Relaxed structures from a DFT study of these cases:
- H2 adsorbed on amorphous SiO2 with 4.1 OH per nm², carrying the product of O-H* + Ru(C6H6)(chd) → O-Ru(C6H6)(chd·H)*
- the reaction Ru(C6H6)(chd·H)* + H2 → RuH(C6H6)(chd·H)* + H* (with that H on an atom that held the fragment, and then RuC12H16 leaves to the gas) on amorphous SiO2 with 4.1 OH per nm², carrying the product of O-H* + Ru(C6H6)(chd) → O-Ru(C6H6)(chd·H)*
- the reaction Ru(C6H6)(chd·H)* + H2 → RuH(C6H6)* + chd·H2 on amorphous SiO2 with 4.1 OH per nm², carrying the product of O-H* + Ru(C6H6)(chd) → O-Ru(C6H6)(chd·H)*

They can include metastable forms and reference structures, such as a clean host or a free molecule. Learned potentials proposed many of the starting structures, and made any amorphous part.

A slab (C12H26O60RuSi29), relaxed in r2SCAN+rVV10 with the first 34 atoms held:
128
Lattice="12.0481 0 0 -0.1842 12.0409 0 0 0 30" pbc="T T F"
H 6.495 8.504 6
H 1.397 2.37 6.221
H 5.891 4.253 6.189
H 11.44 11.547 6.235
O 0.269 11.591 6.618
O 0.771 2.226 6.933
O 8.161 3.645 7.092
H 10.633 4.226 7.212
Si 6.606 3.958 7.436
Si 6.571 8.685 7.449
Si 0.771 0.764 7.654
O 7.192 10.182 7.744
H 2.94 4.14 7.884
Si 9.444 3.98 8.027
O 5.941 2.668 8.148
O 7.549 7.546 8.092
O 5.076 8.57 8.086
O 2.237 0.405 8.21
O 6.488 5.182 8.481
O 9.145 0.083 8.704
O 11.695 0.874 8.784
O 9.067 5.368 8.81
O 3.884 10.753 8.875
O 9.703 2.679 8.951
Si 7.654 6.183 8.968
Si 7.948 10.878 9.001
Si 3.326 0.06 9.346
Si 10.2 1.178 9.301
Si 4.285 9.267 9.312
O 8.806 9.659 9.647
O 2.968 8.441 9.835
O 6.863 11.426 10.101
O 5.329 9.28 10.562
O 2.308 11.819 10.685
Si 3.029 4.299 9.331
O 3.035 5.895 9.458
O 4.467 1.164 9.66
Si 5.367 2.508 9.661
O 4.397 3.746 9.995
O 1.825 3.6 10.16
O 7.317 6.423 10.534
Si 2.85 7.02 10.572
O 6.549 2.59 10.774
O 10.366 1.103 10.902
Si 9.189 9.471 11.22
O 1.402 6.777 11.264
O 11.746 3.291 11.535
O 10.656 10.029 11.534
O 4.129 7.033 11.586
O 9.053 3.186 11.734
Si 1.311 3.328 11.674
O 9.004 7.955 11.712
Si 7.105 11.491 11.702
Si 10.467 2.384 11.901
Si 4.965 8.402 11.913
O 7.992 0.849 12.044
Si 7.634 2.423 11.967
Si 7.662 7.074 11.969
Si 2 0.287 12.139
O 8.147 10.337 12.107
O 1.96 1.924 12.22
O 0.319 11.812 12.392
O 6.406 7.983 12.498
O 1.705 4.589 12.648
Si 1.169 6.136 12.746
O 5.849 11.34 12.707
O 3.981 9.265 12.856
Si 11.375 10.634 12.851
O 7.941 6.021 13.152
O 2.76 11.633 13.269
O 10.721 1.884 13.405
O 7.104 2.786 13.441
O 11.717 6.154 13.355
O 0.167 9.385 13.443
H 4.651 2.667 13.658
O 1.949 7.228 13.683
H 5.666 4.929 13.826
O 10.288 11.318 13.879
Si 3.37 10.284 13.956
C 4.288 3.354 14.409
Si 1.141 8.479 14.378
H 7.999 10.397 14.396
Si 5.952 11.305 14.358
Si 10.26 0.798 14.498
C 4.861 4.664 14.499
Si 8.285 6.357 14.731
O 9.713 7.148 14.745
O 7.148 10.311 14.845
O 6.219 0.765 14.897
O 8.735 1.146 14.906
Si 7.307 1.97 14.864
Si 11.212 6.566 14.878
O 2.281 9.51 14.883
O 4.574 10.703 14.934
H 2.85 1.959 15.213
H 7.102 8.242 15.152
C 3.284 2.948 15.291
O 7.142 7.302 15.381
O 0.161 7.747 15.44
C 4.436 5.57 15.473
H 4.891 6.549 15.542
O 8.512 5.011 15.566
O 11.254 0.979 15.767
H 7.852 4.263 15.751
O 11.294 5.306 15.88
O 7.054 2.997 16.042
H 10.432 4.87 15.991
C 2.913 3.824 16.342
C 3.497 5.12 16.44
Ru 5.052 3.646 16.535
H 11.017 0.56 16.595
H 2.189 3.505 17.082
H 3.213 5.769 17.261
H 6.853 1.17 17.507
H 7.977 3.956 17.873
H 4.17 1.503 18.104
C 5.034 2.161 18.149
C 6.365 1.496 18.426
C 5.921 4.364 18.43
C 4.818 3.487 18.62
H 5.75 5.425 18.594
C 7.315 3.859 18.732
H 3.843 3.84 18.937
H 6.167 0.585 19.002
C 7.281 2.414 19.237
H 8.293 2.003 19.272
H 7.735 4.502 19.514
H 6.907 2.429 20.267

A slab (C12H28O60RuSi29), relaxed in r2SCAN+rVV10 with the first 34 atoms held:
130
Lattice="12.0481 0 0 -0.1842 12.0409 0 0 0 30" pbc="T T F"
H 6.495 8.504 6
H 1.397 2.37 6.221
H 5.891 4.253 6.189
H 11.44 11.547 6.235
O 0.269 11.591 6.618
O 0.771 2.226 6.933
O 8.161 3.645 7.092
H 10.633 4.226 7.212
Si 6.606 3.958 7.436
Si 6.571 8.685 7.449
Si 0.771 0.764 7.654
O 7.192 10.182 7.744
H 2.94 4.14 7.884
Si 9.444 3.98 8.027
O 5.941 2.668 8.148
O 7.549 7.546 8.092
O 5.076 8.57 8.086
O 2.237 0.405 8.21
O 6.488 5.182 8.481
O 9.145 0.083 8.704
O 11.695 0.874 8.784
O 9.067 5.368 8.81
O 3.884 10.753 8.875
O 9.703 2.679 8.951
Si 7.654 6.183 8.968
Si 7.948 10.878 9.001
Si 3.326 0.06 9.346
Si 10.2 1.178 9.301
Si 4.285 9.267 9.312
O 8.806 9.659 9.647
O 2.968 8.441 9.835
O 6.863 11.426 10.101
O 5.329 9.28 10.562
O 2.308 11.819 10.685
Si 3.03 4.3 9.331
O 3.038 5.896 9.458
O 4.468 1.163 9.659
Si 5.367 2.508 9.661
O 4.398 3.746 9.995
O 1.825 3.602 10.159
O 7.316 6.422 10.534
Si 2.849 7.02 10.572
O 6.549 2.587 10.773
O 10.366 1.103 10.902
Si 9.187 9.471 11.221
O 1.401 6.776 11.26
O 11.745 3.292 11.533
O 10.653 10.03 11.538
O 4.127 7.034 11.587
O 9.053 3.186 11.732
Si 1.31 3.329 11.673
O 9.003 7.954 11.711
Si 7.104 11.491 11.702
Si 10.467 2.384 11.901
Si 4.964 8.402 11.913
O 7.995 0.847 12.044
Si 7.635 2.421 11.966
Si 7.661 7.073 11.969
Si 1.997 0.288 12.137
O 8.143 10.334 12.107
O 1.958 1.925 12.217
O 0.315 11.814 12.39
O 6.405 7.982 12.498
O 1.704 4.591 12.647
Si 1.167 6.138 12.744
O 5.848 11.345 12.708
O 3.982 9.268 12.857
Si 11.371 10.639 12.854
O 7.939 6.021 13.152
O 2.756 11.634 13.268
O 10.719 1.887 13.405
O 7.105 2.784 13.438
O 11.715 6.155 13.353
O 0.163 9.392 13.449
H 4.646 2.613 13.641
H 5.668 4.878 13.745
O 1.946 7.233 13.679
O 10.285 11.326 13.878
Si 3.368 10.286 13.956
C 4.281 3.326 14.367
C 4.857 4.635 14.42
Si 1.139 8.481 14.378
H 7.993 10.389 14.393
Si 5.951 11.307 14.359
Si 10.257 0.805 14.502
Si 8.285 6.355 14.731
O 9.713 7.146 14.745
O 7.143 10.308 14.844
O 6.221 0.765 14.901
O 8.735 1.159 14.917
Si 7.302 1.976 14.867
Si 11.212 6.565 14.876
O 2.281 9.509 14.884
O 4.569 10.711 14.934
H 2.829 1.964 15.203
H 7.099 8.239 15.157
C 3.267 2.953 15.253
C 4.429 5.572 15.361
H 4.885 6.552 15.403
O 7.144 7.3 15.386
O 0.161 7.745 15.44
O 8.512 5.008 15.564
O 11.251 0.976 15.771
H 7.846 4.265 15.751
O 11.293 5.303 15.877
O 7.037 3.009 16.037
H 10.431 4.868 15.987
C 2.89 3.863 16.273
C 3.484 5.157 16.338
Ru 5.026 3.675 16.489
H 10.951 0.673 16.629
H 2.157 3.571 17.015
H 3.199 5.833 17.136
H 4.618 8.739 17.086
H 5.187 8.274 17.204
H 6.804 1.214 17.534
H 7.938 3.994 17.871
H 4.112 1.568 18.086
C 4.979 2.222 18.13
C 6.302 1.555 18.439
C 5.874 4.426 18.384
H 5.706 5.49 18.527
C 4.764 3.559 18.573
C 7.26 3.918 18.719
H 3.786 3.923 18.87
H 6.09 0.654 19.026
H 8.216 2.067 19.316
C 7.207 2.483 19.252
H 7.67 4.573 19.496
H 6.812 2.52 20.273

A slab (C12H28O60RuSi29), relaxed in r2SCAN+rVV10 with the first 34 atoms held:
130
Lattice="12.0481 0 0 -0.1842 12.0409 0 0 0 30" pbc="T T F"
H 6.495 8.504 6
H 1.397 2.37 6.221
H 5.891 4.253 6.189
H 11.44 11.547 6.235
O 0.269 11.591 6.618
O 0.771 2.226 6.933
O 8.161 3.645 7.092
H 10.633 4.226 7.212
Si 6.606 3.958 7.436
Si 6.571 8.685 7.449
Si 0.771 0.764 7.654
O 7.192 10.182 7.744
H 2.94 4.14 7.884
Si 9.444 3.98 8.027
O 5.941 2.668 8.148
O 7.549 7.546 8.092
O 5.076 8.57 8.086
O 2.237 0.405 8.21
O 6.488 5.182 8.481
O 9.145 0.083 8.704
O 11.695 0.874 8.784
O 9.067 5.368 8.81
O 3.884 10.753 8.875
O 9.703 2.679 8.951
Si 7.654 6.183 8.968
Si 7.948 10.878 9.001
Si 3.326 0.06 9.346
Si 10.2 1.178 9.301
Si 4.285 9.267 9.312
O 8.806 9.659 9.647
O 2.968 8.441 9.835
O 6.863 11.426 10.101
O 5.329 9.28 10.562
O 2.308 11.819 10.685
Si 3.029 4.299 9.331
O 3.034 5.895 9.458
O 4.468 1.164 9.659
Si 5.367 2.508 9.661
O 4.397 3.746 9.995
O 1.824 3.601 10.16
O 7.317 6.423 10.534
Si 2.849 7.02 10.573
O 6.549 2.59 10.774
O 10.364 1.102 10.902
Si 9.189 9.472 11.221
O 1.402 6.777 11.264
O 11.745 3.289 11.536
O 10.656 10.03 11.535
O 4.129 7.032 11.586
O 9.052 3.185 11.735
Si 1.311 3.328 11.675
O 9.004 7.955 11.712
Si 7.105 11.491 11.702
Si 10.466 2.382 11.903
Si 4.965 8.401 11.912
O 7.991 0.849 12.046
Si 7.632 2.423 11.968
Si 7.662 7.074 11.968
Si 2 0.288 12.138
O 8.146 10.337 12.107
O 1.961 1.925 12.219
O 0.319 11.813 12.392
O 6.406 7.983 12.498
O 1.703 4.589 12.649
Si 1.168 6.137 12.747
O 5.848 11.34 12.707
O 3.981 9.265 12.855
Si 11.374 10.636 12.852
O 7.94 6.02 13.151
O 2.761 11.634 13.268
O 10.718 1.881 13.406
O 7.102 2.787 13.441
O 11.715 6.155 13.355
O 0.166 9.387 13.444
H 4.652 2.673 13.66
O 1.947 7.229 13.684
H 5.657 4.94 13.828
O 10.288 11.322 13.877
Si 3.368 10.283 13.954
C 4.286 3.358 14.411
Si 1.139 8.48 14.379
H 7.999 10.398 14.401
Si 5.952 11.306 14.358
Si 10.255 0.798 14.502
C 4.853 4.67 14.502
Si 8.283 6.356 14.73
O 9.711 7.148 14.745
O 7.146 10.313 14.846
O 6.214 0.766 14.897
O 8.73 1.149 14.912
Si 7.301 1.972 14.866
Si 11.21 6.567 14.877
O 2.281 9.51 14.882
O 4.573 10.702 14.934
H 2.857 1.954 15.216
H 7.1 8.239 15.155
C 3.286 2.946 15.294
O 7.139 7.299 15.38
O 0.159 7.747 15.44
C 4.423 5.574 15.476
H 4.872 6.555 15.546
O 8.512 5.01 15.564
O 11.24 0.965 15.778
H 7.85 4.265 15.752
O 11.29 5.306 15.879
O 7.049 2.999 16.044
H 10.427 4.873 15.988
C 2.911 3.818 16.347
C 3.486 5.12 16.443
Ru 5.048 3.654 16.539
H 10.903 0.737 16.645
H 2.191 3.495 17.087
H 3.198 5.767 17.263
H 6.844 1.177 17.52
H 3.7 10.753 17.51
H 7.979 3.964 17.87
H 4.165 1.521 18.121
C 5.03 2.177 18.161
H 3.423 10.77 18.199
C 6.359 1.509 18.438
C 5.924 4.38 18.427
C 4.82 3.507 18.625
H 5.756 5.442 18.585
C 7.317 3.872 18.729
H 3.846 3.864 18.943
H 6.159 0.602 19.019
C 7.28 2.43 19.242
H 8.291 2.016 19.279
H 7.739 4.518 19.508
H 6.908 2.451 20.272

A slab (C12H26O60RuSi29), relaxed in r2SCAN+rVV10 with the first 34 atoms held:
128
Lattice="12.0481 0 0 -0.1842 12.0409 0 0 0 30" pbc="T T F"
H 6.495 8.504 6
H 1.397 2.37 6.221
H 5.891 4.253 6.189
H 11.44 11.547 6.236
O 0.269 11.59 6.618
O 0.771 2.226 6.933
O 8.161 3.645 7.092
H 10.634 4.226 7.212
Si 6.606 3.958 7.436
Si 6.571 8.685 7.449
Si 0.771 0.764 7.654
O 7.192 10.182 7.744
H 2.94 4.14 7.884
Si 9.444 3.98 8.027
O 5.941 2.668 8.148
O 7.549 7.546 8.092
O 5.076 8.57 8.086
O 2.237 0.405 8.21
O 6.488 5.182 8.481
O 9.145 0.083 8.704
O 11.695 0.874 8.784
O 9.067 5.368 8.81
O 3.884 10.753 8.875
O 9.703 2.679 8.951
Si 7.654 6.183 8.968
Si 7.948 10.878 9
Si 3.326 0.06 9.346
Si 10.2 1.178 9.301
Si 4.285 9.267 9.312
O 8.806 9.659 9.647
O 2.968 8.441 9.835
O 6.863 11.426 10.101
O 5.329 9.28 10.562
O 2.308 11.819 10.685
Si 3.027 4.298 9.331
O 3.032 5.894 9.459
O 4.467 1.164 9.659
Si 5.365 2.509 9.66
O 4.395 3.746 9.995
O 1.822 3.596 10.158
O 7.317 6.422 10.534
Si 2.85 7.02 10.573
O 6.547 2.592 10.773
O 10.364 1.102 10.902
Si 9.189 9.473 11.221
O 1.403 6.776 11.266
O 11.744 3.289 11.537
O 10.658 10.026 11.54
O 4.129 7.033 11.586
O 9.05 3.188 11.729
Si 1.309 3.324 11.673
O 9.003 7.956 11.711
Si 7.106 11.493 11.702
Si 10.462 2.383 11.9
Si 4.964 8.403 11.913
O 7.988 0.852 12.048
Si 7.631 2.427 11.966
Si 7.661 7.075 11.967
Si 2 0.285 12.14
O 8.15 10.342 12.107
O 1.958 1.922 12.221
O 0.321 11.805 12.392
O 6.406 7.984 12.497
O 1.707 4.585 12.646
Si 1.172 6.134 12.747
O 5.85 11.34 12.709
O 3.981 9.266 12.857
Si 11.381 10.627 12.856
O 7.938 6.024 13.153
O 2.76 11.633 13.27
O 10.709 1.879 13.403
O 7.101 2.796 13.438
O 11.719 6.147 13.356
O 0.17 9.375 13.446
H 4.647 2.683 13.666
O 1.953 7.222 13.686
H 5.652 4.95 13.833
O 10.303 11.313 13.89
Si 3.371 10.283 13.959
C 4.287 3.365 14.422
Si 1.145 8.472 14.384
Si 5.954 11.309 14.36
Si 10.261 0.786 14.503
C 4.855 4.677 14.513
H 8.014 10.419 14.45
Si 8.282 6.37 14.729
O 9.714 7.154 14.739
O 6.227 0.771 14.894
O 8.745 1.175 14.912
Si 7.31 1.98 14.862
Si 11.209 6.563 14.874
O 2.285 9.505 14.885
O 7.144 10.312 14.854
O 4.575 10.709 14.935
H 2.866 1.957 15.233
H 7.104 8.259 15.155
C 3.293 2.949 15.311
O 7.14 7.317 15.377
O 0.166 7.731 15.443
C 4.433 5.578 15.493
O 8.506 5.028 15.573
H 4.882 6.559 15.561
O 11.234 0.842 15.798
H 7.848 4.274 15.753
O 11.25 5.288 15.867
O 7.06 3.009 16.04
H 10.354 4.925 15.989
H 11.136 1.598 16.381
C 2.93 3.818 16.372
Ru 5.064 3.653 16.548
C 3.506 5.12 16.468
H 2.219 3.492 17.121
H 3.226 5.764 17.294
H 6.874 1.177 17.508
H 7.998 3.956 17.87
H 4.192 1.509 18.118
C 5.057 2.167 18.159
C 6.388 1.5 18.429
C 5.946 4.369 18.439
C 4.844 3.493 18.634
H 5.777 5.43 18.605
C 7.341 3.861 18.733
H 6.192 0.587 19.002
H 3.872 3.847 18.958
C 7.307 2.417 19.24
H 8.318 2.003 19.275
H 7.767 4.505 19.511
H 6.934 2.433 20.27

A slab (C6H18O60RuSi29), relaxed in r2SCAN+rVV10 with the first 34 atoms held:
114
Lattice="12.0481 0 0 -0.1842 12.0409 0 0 0 30" pbc="T T F"
H 6.495 8.504 6
H 1.397 2.37 6.221
H 5.891 4.253 6.189
H 11.44 11.547 6.236
O 0.269 11.59 6.618
O 0.771 2.226 6.933
O 8.161 3.645 7.092
H 10.634 4.226 7.212
Si 6.606 3.958 7.436
Si 6.571 8.685 7.449
Si 0.771 0.764 7.654
O 7.192 10.182 7.744
H 2.94 4.14 7.884
Si 9.444 3.98 8.027
O 5.941 2.668 8.148
O 7.549 7.546 8.092
O 5.076 8.57 8.086
O 2.237 0.405 8.21
O 6.488 5.182 8.481
O 9.145 0.083 8.704
O 11.695 0.874 8.784
O 9.067 5.368 8.81
O 3.884 10.753 8.875
O 9.703 2.679 8.951
Si 7.654 6.183 8.968
Si 7.948 10.878 9
Si 3.326 0.06 9.346
Si 10.2 1.178 9.301
Si 4.285 9.267 9.312
O 8.806 9.659 9.647
O 2.968 8.441 9.835
O 6.863 11.426 10.101
O 5.329 9.28 10.562
O 2.308 11.819 10.685
Si 3.022 4.299 9.33
O 3.033 5.895 9.46
O 4.468 1.163 9.659
Si 5.364 2.51 9.662
O 4.389 3.744 9.996
O 1.813 3.602 10.154
O 7.316 6.421 10.533
Si 2.849 7.02 10.573
O 6.537 2.597 10.785
O 10.356 1.101 10.902
Si 9.188 9.471 11.22
O 1.402 6.781 11.264
O 11.734 3.288 11.535
O 10.658 10.024 11.529
O 4.129 7.032 11.586
O 9.043 3.187 11.738
Si 1.299 3.327 11.668
O 9.002 7.955 11.712
Si 7.104 11.491 11.703
Si 10.455 2.38 11.904
Si 4.967 8.402 11.914
Si 7.623 2.429 11.978
Si 7.664 7.068 11.969
Si 1.996 0.288 12.136
O 7.979 0.854 12.054
O 8.152 10.343 12.106
O 1.952 1.925 12.21
O 0.316 11.811 12.381
O 6.406 7.976 12.499
O 1.696 4.588 12.641
Si 1.166 6.138 12.745
O 5.85 11.334 12.71
Si 11.387 10.624 12.843
O 3.985 9.265 12.858
O 7.947 6.007 13.143
O 11.713 6.163 13.348
O 2.757 11.634 13.265
O 10.706 1.872 13.403
O 0.189 9.376 13.417
H 4.466 2.678 13.467
O 7.099 2.791 13.458
H 5.32 5.034 13.646
O 1.954 7.219 13.687
O 10.31 11.301 13.882
Si 3.369 10.286 13.955
C 4.151 3.304 14.29
C 4.632 4.65 14.392
Si 1.148 8.477 14.374
H 8.001 10.373 14.434
Si 5.955 11.294 14.362
Si 10.276 0.77 14.502
Si 8.294 6.336 14.722
O 9.708 7.153 14.736
O 6.234 0.756 14.902
O 8.757 1.152 14.915
Si 7.327 1.951 14.862
Si 11.211 6.577 14.872
O 2.286 9.506 14.88
O 7.134 10.287 14.851
O 4.568 10.713 14.934
H 7.073 8.176 15.195
H 3.165 1.718 15.347
C 3.423 2.77 15.339
C 4.182 5.516 15.434
O 7.121 7.229 15.383
O 0.158 7.756 15.432
O 8.596 4.986 15.538
H 4.549 6.532 15.477
O 11.254 0.821 15.789
H 7.947 4.282 15.809
O 11.293 5.31 15.866
H 10.412 4.915 15.992
O 7.081 2.968 16.068
Ru 5.259 3.877 16.241
H 11.16 1.562 16.391
C 3.144 3.587 16.484
C 3.406 4.979 16.484
H 6.055 4.867 17.216
H 3.142 5.582 17.341
H 2.681 3.14 17.355

A slab (C12H28O60RuSi29), relaxed in r2SCAN+rVV10 with the first 34 atoms held:
130
Lattice="12.0481 0 0 -0.1842 12.0409 0 0 0 30" pbc="T T F"
H 6.495 8.504 6
H 1.397 2.37 6.221
H 5.891 4.253 6.189
H 11.44 11.547 6.235
O 0.269 11.591 6.618
O 0.771 2.226 6.933
O 8.161 3.645 7.092
H 10.633 4.226 7.212
Si 6.606 3.958 7.436
Si 6.571 8.685 7.449
Si 0.771 0.764 7.654
O 7.192 10.182 7.744
H 2.94 4.14 7.884
Si 9.444 3.98 8.027
O 5.941 2.668 8.148
O 7.549 7.546 8.092
O 5.076 8.57 8.086
O 2.237 0.405 8.21
O 6.488 5.182 8.481
O 9.145 0.083 8.704
O 11.695 0.874 8.784
O 9.067 5.368 8.81
O 3.884 10.753 8.875
O 9.703 2.679 8.951
Si 7.654 6.183 8.968
Si 7.948 10.878 9.001
Si 3.326 0.06 9.346
Si 10.2 1.178 9.301
Si 4.285 9.267 9.312
O 8.806 9.659 9.647
O 2.968 8.441 9.835
O 6.863 11.426 10.101
O 5.329 9.28 10.562
O 2.308 11.819 10.685
Si 3.029 4.299 9.331
O 3.036 5.895 9.459
O 4.467 1.164 9.659
Si 5.366 2.508 9.66
O 4.396 3.746 9.995
O 1.824 3.599 10.158
O 7.316 6.421 10.534
Si 2.85 7.02 10.572
O 6.548 2.588 10.772
O 10.364 1.102 10.902
Si 9.188 9.472 11.222
O 1.402 6.775 11.263
O 11.744 3.29 11.535
O 10.655 10.025 11.543
O 4.127 7.034 11.588
O 9.051 3.188 11.727
Si 1.309 3.326 11.672
O 9.002 7.954 11.71
Si 7.105 11.492 11.703
Si 10.463 2.384 11.899
Si 4.964 8.403 11.913
O 7.992 0.85 12.047
Si 7.633 2.424 11.964
Si 7.66 7.074 11.968
Si 1.997 0.285 12.138
O 8.147 10.338 12.107
O 1.956 1.922 12.219
O 0.317 11.807 12.39
O 6.405 7.984 12.497
O 1.706 4.586 12.646
Si 1.171 6.135 12.745
O 5.849 11.344 12.71
O 3.984 9.268 12.86
Si 11.378 10.63 12.858
O 7.937 6.024 13.154
O 2.755 11.631 13.27
O 10.708 1.882 13.403
O 7.102 2.793 13.435
O 11.718 6.148 13.354
O 0.169 9.381 13.451
H 4.638 2.619 13.656
O 1.951 7.226 13.681
H 5.658 4.885 13.75
O 10.299 11.318 13.89
Si 3.369 10.285 13.959
C 4.279 3.331 14.385
C 4.853 4.642 14.433
Si 1.144 8.474 14.384
H 8.009 10.413 14.446
Si 5.953 11.31 14.361
Si 10.261 0.791 14.505
Si 8.281 6.372 14.73
O 9.714 7.155 14.738
O 6.232 0.771 14.898
O 8.747 1.187 14.919
Si 7.308 1.986 14.863
Si 11.209 6.562 14.872
O 2.287 9.503 14.887
O 7.14 10.309 14.853
O 4.571 10.717 14.935
H 2.839 1.965 15.235
H 7.103 8.262 15.156
C 3.274 2.956 15.281
C 4.434 5.579 15.378
H 4.888 6.559 15.415
O 7.143 7.321 15.38
O 0.167 7.73 15.442
O 8.504 5.029 15.575
O 11.237 0.843 15.796
H 7.842 4.277 15.754
O 11.251 5.287 15.864
O 7.046 3.02 16.034
H 10.355 4.923 15.987
C 2.906 3.867 16.303
H 11.136 1.591 16.388
C 3.498 5.162 16.363
Ru 5.04 3.68 16.501
H 2.187 3.573 17.058
H 4.587 8.704 17.105
H 3.221 5.837 17.165
H 5.184 8.277 17.222
H 6.827 1.22 17.532
H 7.96 4 17.868
H 4.138 1.571 18.1
C 5.005 2.226 18.141
C 6.329 1.559 18.44
C 5.899 4.43 18.394
H 5.731 5.494 18.537
C 4.791 3.561 18.588
C 7.287 3.921 18.72
H 3.815 3.925 18.89
H 6.122 0.656 19.026
H 8.247 2.069 19.308
C 7.239 2.486 19.25
H 7.701 4.576 19.495
H 6.849 2.521 20.273

A slab (C12H28O60RuSi29), relaxed in r2SCAN+rVV10 with the first 34 atoms held:
130
Lattice="12.0481 0 0 -0.1842 12.0409 0 0 0 30" pbc="T T F"
H 6.495 8.504 6
H 1.397 2.37 6.221
H 5.891 4.253 6.189
H 11.44 11.547 6.235
O 0.269 11.591 6.618
O 0.771 2.226 6.933
O 8.161 3.645 7.092
H 10.633 4.226 7.212
Si 6.606 3.958 7.436
Si 6.571 8.685 7.449
Si 0.771 0.764 7.654
O 7.192 10.182 7.744
H 2.94 4.14 7.884
Si 9.444 3.98 8.027
O 5.941 2.668 8.148
O 7.549 7.546 8.092
O 5.076 8.57 8.086
O 2.237 0.405 8.21
O 6.488 5.182 8.481
O 9.145 0.083 8.704
O 11.695 0.874 8.784
O 9.067 5.368 8.81
O 3.884 10.753 8.875
O 9.703 2.679 8.951
Si 7.654 6.183 8.968
Si 7.948 10.878 9.001
Si 3.326 0.06 9.346
Si 10.2 1.178 9.301
Si 4.285 9.267 9.312
O 8.806 9.659 9.647
O 2.968 8.441 9.835
O 6.863 11.426 10.101
O 5.329 9.28 10.562
O 2.308 11.819 10.685
Si 3.027 4.298 9.331
O 3.032 5.894 9.46
O 4.467 1.164 9.659
Si 5.365 2.509 9.66
O 4.395 3.746 9.994
O 1.823 3.596 10.159
O 7.315 6.422 10.533
Si 2.85 7.02 10.574
O 6.548 2.593 10.771
O 10.364 1.102 10.902
Si 9.189 9.473 11.221
O 1.405 6.775 11.269
O 11.746 3.288 11.54
O 10.659 10.024 11.54
O 4.13 7.033 11.586
O 9.052 3.188 11.732
Si 1.311 3.323 11.674
O 9.002 7.956 11.71
Si 7.106 11.493 11.703
Si 10.464 2.381 11.902
Si 4.964 8.403 11.913
O 7.988 0.853 12.047
Si 7.631 2.428 11.965
Si 7.66 7.076 11.966
Si 2.001 0.284 12.14
O 8.151 10.343 12.106
O 1.96 1.921 12.222
O 0.322 11.804 12.393
O 6.406 7.985 12.497
O 1.711 4.583 12.649
O 5.85 11.341 12.709
Si 1.176 6.131 12.751
O 3.983 9.265 12.859
Si 11.383 10.624 12.856
O 7.938 6.024 13.151
O 2.761 11.631 13.27
O 10.711 1.876 13.404
O 7.098 2.797 13.436
O 11.724 6.141 13.361
O 0.173 9.373 13.445
H 4.652 2.717 13.688
O 1.956 7.22 13.689
H 5.655 4.982 13.867
O 10.304 11.31 13.89
Si 3.371 10.283 13.96
Si 1.147 8.471 14.385
Si 5.953 11.311 14.36
Si 10.26 0.782 14.502
C 4.295 3.393 14.452
H 8.015 10.427 14.453
C 4.862 4.703 14.551
Si 8.286 6.37 14.725
O 9.717 7.155 14.733
O 6.223 0.775 14.894
O 8.741 1.169 14.903
Si 7.31 1.98 14.858
Si 11.211 6.562 14.877
O 2.287 9.503 14.887
O 7.144 10.317 14.854
O 4.576 10.709 14.936
H 7.112 8.26 15.157
H 2.885 1.974 15.263
C 3.31 2.967 15.345
O 7.147 7.318 15.378
O 0.168 7.732 15.445
C 4.446 5.595 15.542
O 8.508 5.028 15.569
H 4.895 6.576 15.615
H 7.853 4.27 15.749
O 11.224 0.837 15.803
O 11.25 5.291 15.874
O 7.073 3.009 16.039
H 10.352 4.932 16
H 11.119 1.589 16.389
C 2.951 3.827 16.414
C 3.524 5.129 16.518
Ru 5.088 3.664 16.573
H 2.248 3.493 17.168
H 3.249 5.767 17.349
H 6.902 1.173 17.503
H 8.705 7.046 17.809
H 8.041 3.966 17.859
H 4.233 1.515 18.148
C 5.099 2.171 18.181
H 9.344 7.074 18.188
C 6.433 1.501 18.431
C 5.996 4.372 18.454
H 5.83 5.432 18.627
C 4.895 3.496 18.661
C 7.394 3.862 18.728
H 6.243 0.59 19.009
H 3.927 3.85 18.999
H 8.378 2 19.241
C 7.368 2.415 19.227
H 7.827 4.502 19.506
H 7.014 2.427 20.263
